Relaxed surfaces of NiCoSi (Pnma)

Miller indices refer to the conventional cell with roughly a = 4.9 Å, b = 3.7 Å, c = 7.0 Å. A slab's termination, or an adsorbate's site, needn't be the most stable one. Unless it was free, the lattice is the bulk crystal's, which may come from another functional.

A (210) slab (20 Co, 20 Ni and 20 Si atoms), relaxed in RPBE:
60
Lattice="7.1066 0 0 0 9.0037 0 0 0 23.0643" pbc="T T F"
Si 6.297 1.177 7.06
Ni 5.017 3.404 7.115
Si 4.363 5.679 7.06
Ni 5.643 7.906 7.115
Co 4.034 0.911 7.358
Co 6.626 5.412 7.358
Co 0.408 3.031 7.637
Co 3.145 7.533 7.637
Ni 1.473 0.632 7.663
Si 2.722 2.81 7.664
Ni 2.081 5.134 7.663
Si 0.832 7.312 7.664
Ni 5.543 2.021 9.151
Co 4.012 4.165 9.242
Si 6.362 4.221 9.231
Ni 5.117 6.522 9.151
Si 4.297 8.723 9.231
Co 6.647 8.667 9.242
Si 0.733 1.585 9.736
Co 3.061 1.668 9.685
Si 2.82 6.086 9.736
Co 0.492 6.17 9.685
Ni 1.551 3.827 9.813
Ni 2.003 8.329 9.813
Ni 5.085 0.664 11.197
Si 4.304 2.923 11.187
Ni 5.575 5.166 11.197
Si 6.356 7.425 11.187
Co 6.64 2.799 11.346
Co 4.02 7.301 11.346
Co 0.466 0.323 11.718
Co 3.087 4.825 11.718
Si 2.803 0.199 11.877
Ni 2.022 2.458 11.867
Si 0.75 4.701 11.877
Ni 1.531 6.96 11.867
Si 6.373 1.538 13.328
Ni 5.104 3.797 13.251
Si 4.287 6.039 13.328
Ni 5.556 8.299 13.251
Co 4.045 1.454 13.379
Co 6.615 5.955 13.379
Si 2.809 3.403 13.833
Co 0.459 3.459 13.822
Si 0.744 7.905 13.833
Co 3.094 7.961 13.822
Ni 1.563 1.102 13.914
Ni 1.99 5.603 13.914
Co 6.698 0.091 15.427
Si 4.385 0.312 15.4
Ni 5.634 2.49 15.401
Co 3.962 4.593 15.427
Si 6.275 4.813 15.4
Ni 5.026 6.992 15.401
Co 3.073 2.212 15.706
Co 0.481 6.713 15.706
Ni 1.464 4.22 15.949
Ni 2.089 8.722 15.949
Si 0.81 1.945 16.004
Si 2.743 6.446 16.004

A (210) slab with C added as an adsorbate (1 C, 20 Co, 20 Ni and 20 Si atoms), relaxed in RPBE with the first 30 atoms held:
61
Lattice="7.1066 0 0 0 9.0037 0 0 0 23.0643" pbc="T T F"
Si 6.297 1.177 5.81
Si 4.363 5.679 5.81
Ni 5.017 3.404 5.865
Ni 5.643 7.906 5.865
Co 4.034 0.911 6.108
Co 6.626 5.412 6.108
Ni 1.473 0.632 6.413
Si 2.722 2.81 6.414
Co 0.408 3.031 6.387
Ni 2.081 5.134 6.413
Si 0.832 7.312 6.414
Co 3.145 7.533 6.387
Ni 5.543 2.021 7.901
Ni 5.117 6.522 7.901
Co 4.012 4.165 7.992
Si 6.362 4.221 7.981
Si 4.297 8.723 7.981
Co 6.647 8.667 7.992
Co 3.061 1.668 8.435
Co 0.492 6.17 8.435
Si 0.733 1.585 8.486
Si 2.82 6.086 8.486
Ni 1.551 3.827 8.563
Ni 2.003 8.329 8.563
Ni 5.085 0.664 9.947
Si 4.304 2.923 9.937
Ni 5.575 5.166 9.947
Si 6.356 7.425 9.937
Co 6.64 2.799 10.096
Co 4.02 7.301 10.096
Co 0.463 0.314 10.465
Co 3.088 4.813 10.463
Si 2.803 0.199 10.619
Ni 2.017 2.446 10.614
Ni 1.526 6.941 10.625
Si 0.761 4.68 10.65
Ni 5.075 3.803 12.037
Si 4.329 6.074 12.004
Ni 5.58 8.285 12.004
Si 6.359 1.54 12.066
Co 4.036 1.44 12.16
Co 6.645 5.925 12.152
Ni 1.542 1.073 12.641
Co 0.471 3.439 12.637
Si 2.813 3.364 12.576
Si 0.765 7.861 12.609
Co 3.105 7.955 12.56
Ni 2.057 5.558 12.692
Ni 5.039 6.919 14.129
Si 4.362 0.235 14.162
Ni 5.601 2.417 14.151
Si 6.323 4.785 14.165
Co 6.657 8.99 14.202
Co 3.99 4.574 14.281
Co 2.993 2.122 14.529
Co 0.514 6.662 14.488
Si 0.694 1.868 14.676
Si 2.782 6.539 14.705
Ni 2.041 8.729 14.707
Ni 1.537 4.153 14.852
C 3.255 3.56 15.477

A (210) slab with C added as an adsorbate (1 C, 20 Co, 20 Ni and 20 Si atoms), relaxed in RPBE with the first 30 atoms held:
61
Lattice="7.1066 0 0 0 9.0037 0 0 0 23.0643" pbc="T T F"
Si 6.297 1.177 5.81
Si 4.363 5.679 5.81
Ni 5.017 3.404 5.865
Ni 5.643 7.906 5.865
Co 4.034 0.911 6.108
Co 6.626 5.412 6.108
Ni 1.473 0.632 6.413
Si 2.722 2.81 6.414
Co 0.408 3.031 6.387
Ni 2.081 5.134 6.413
Si 0.832 7.312 6.414
Co 3.145 7.533 6.387
Ni 5.543 2.021 7.901
Ni 5.117 6.522 7.901
Co 4.012 4.165 7.992
Si 6.362 4.221 7.981
Si 4.297 8.723 7.981
Co 6.647 8.667 7.992
Co 3.061 1.668 8.435
Co 0.492 6.17 8.435
Si 0.733 1.585 8.486
Si 2.82 6.086 8.486
Ni 1.551 3.827 8.563
Ni 2.003 8.329 8.563
Ni 5.085 0.664 9.947
Si 4.304 2.923 9.937
Ni 5.575 5.166 9.947
Si 6.356 7.425 9.937
Co 6.64 2.799 10.096
Co 4.02 7.301 10.096
Co 0.464 0.326 10.474
Co 3.088 4.82 10.462
Si 2.801 0.204 10.624
Ni 2.03 2.459 10.629
Si 0.766 4.69 10.626
Ni 1.535 6.952 10.617
Ni 5.055 3.802 12.037
Si 4.327 6.066 12.015
Ni 5.564 8.296 12.001
Si 6.348 1.547 12.089
Co 6.654 5.963 12.104
Co 4.038 1.444 12.153
Co 0.431 3.454 12.565
Si 0.757 7.906 12.577
Co 3.091 7.946 12.554
Ni 1.546 1.114 12.677
Si 2.772 3.351 12.663
Ni 2.054 5.567 12.684
Si 4.378 0.216 14.122
Si 6.334 4.863 14.098
Ni 5.03 6.931 14.123
Co 6.68 0.089 14.159
Co 4.002 4.559 14.317
Ni 5.652 2.548 14.361
Co 0.512 6.727 14.454
Co 3.123 2.113 14.58
Ni 1.418 4.173 14.723
Ni 2.081 8.722 14.706
Si 0.823 1.881 14.791
Si 2.758 6.471 14.754
C 4.19 3.214 15.412

A (210) slab with O added as an adsorbate (20 Co, 20 Ni, 1 O and 20 Si atoms), relaxed in RPBE with the first 30 atoms held:
61
Lattice="7.1066 0 0 0 9.0037 0 0 0 23.0643" pbc="T T F"
Si 6.297 1.177 5.81
Si 4.363 5.679 5.81
Ni 5.017 3.404 5.865
Ni 5.643 7.906 5.865
Co 4.034 0.911 6.108
Co 6.626 5.412 6.108
Ni 1.473 0.632 6.413
Si 2.722 2.81 6.414
Co 0.408 3.031 6.387
Ni 2.081 5.134 6.413
Si 0.832 7.312 6.414
Co 3.145 7.533 6.387
Ni 5.543 2.021 7.901
Ni 5.117 6.522 7.901
Co 4.012 4.165 7.992
Si 6.362 4.221 7.981
Si 4.297 8.723 7.981
Co 6.647 8.667 7.992
Co 3.061 1.668 8.435
Co 0.492 6.17 8.435
Si 0.733 1.585 8.486
Si 2.82 6.086 8.486
Ni 1.551 3.827 8.563
Ni 2.003 8.329 8.563
Ni 5.085 0.664 9.947
Si 4.304 2.923 9.937
Ni 5.575 5.166 9.947
Si 6.356 7.425 9.937
Co 6.64 2.799 10.096
Co 4.02 7.301 10.096
Co 0.469 0.323 10.46
Co 3.083 4.825 10.477
Ni 2.022 2.451 10.615
Si 0.754 4.706 10.621
Ni 1.529 6.965 10.64
Si 2.799 0.182 10.651
Ni 5.107 3.793 11.992
Si 4.306 6.039 12.049
Ni 5.566 8.295 11.977
Co 4.043 1.444 12.13
Si 6.371 1.534 12.071
Co 6.637 5.961 12.137
Co 0.464 3.455 12.546
Si 2.808 3.399 12.581
Si 0.751 7.88 12.642
Co 3.113 7.952 12.639
Ni 1.565 1.087 12.662
Ni 2.019 5.627 12.716
Co 6.643 0.152 14.121
Ni 5.628 2.499 14.146
Si 6.316 4.795 14.131
Ni 5.105 6.969 14.091
Si 4.352 0.293 14.161
Co 4.007 4.526 14.188
Co 3.08 2.205 14.456
Co 0.495 6.674 14.537
Ni 1.493 4.182 14.677
Si 0.796 1.966 14.751
Si 2.958 6.405 14.75
Ni 1.994 8.869 14.763
O 1.912 7.185 15.813

A (210) slab with O added as an adsorbate (20 Co, 20 Ni, 1 O and 20 Si atoms), relaxed in RPBE with the first 30 atoms held:
61
Lattice="7.1066 0 0 0 9.0037 0 0 0 23.0643" pbc="T T F"
Si 6.297 1.177 5.81
Si 4.363 5.679 5.81
Ni 5.017 3.404 5.865
Ni 5.643 7.906 5.865
Co 4.034 0.911 6.108
Co 6.626 5.412 6.108
Ni 1.473 0.632 6.413
Si 2.722 2.81 6.414
Co 0.408 3.031 6.387
Ni 2.081 5.134 6.413
Si 0.832 7.312 6.414
Co 3.145 7.533 6.387
Ni 5.543 2.021 7.901
Ni 5.117 6.522 7.901
Co 4.012 4.165 7.992
Si 6.362 4.221 7.981
Si 4.297 8.723 7.981
Co 6.647 8.667 7.992
Co 3.061 1.668 8.435
Co 0.492 6.17 8.435
Si 0.733 1.585 8.486
Si 2.82 6.086 8.486
Ni 1.551 3.827 8.563
Ni 2.003 8.329 8.563
Ni 5.085 0.664 9.947
Si 4.304 2.923 9.937
Ni 5.575 5.166 9.947
Si 6.356 7.425 9.937
Co 6.64 2.799 10.096
Co 4.02 7.301 10.096
Co 0.461 0.326 10.475
Co 3.094 4.821 10.46
Si 2.799 0.205 10.631
Ni 2.037 2.463 10.632
Si 0.768 4.694 10.616
Ni 1.536 6.954 10.609
Ni 5.047 3.8 12.043
Si 4.323 6.053 12.023
Ni 5.564 8.295 12.007
Si 6.353 1.542 12.095
Co 6.652 5.97 12.091
Co 4.038 1.436 12.162
Co 0.43 3.451 12.547
Co 3.095 7.936 12.549
Si 0.764 7.911 12.57
Ni 1.556 1.117 12.68
Si 2.769 3.352 12.677
Ni 2.049 5.566 12.666
Si 4.383 0.191 14.122
Si 6.319 4.869 14.072
Ni 5.002 6.889 14.128
Co 6.69 0.065 14.17
Ni 5.715 2.553 14.312
Co 3.981 4.481 14.383
Co 0.513 6.724 14.445
Co 3.136 2.129 14.572
Ni 1.385 4.168 14.703
Ni 2.109 8.707 14.708
Si 0.853 1.861 14.79
Si 2.747 6.412 14.758
O 4.297 3.104 15.549
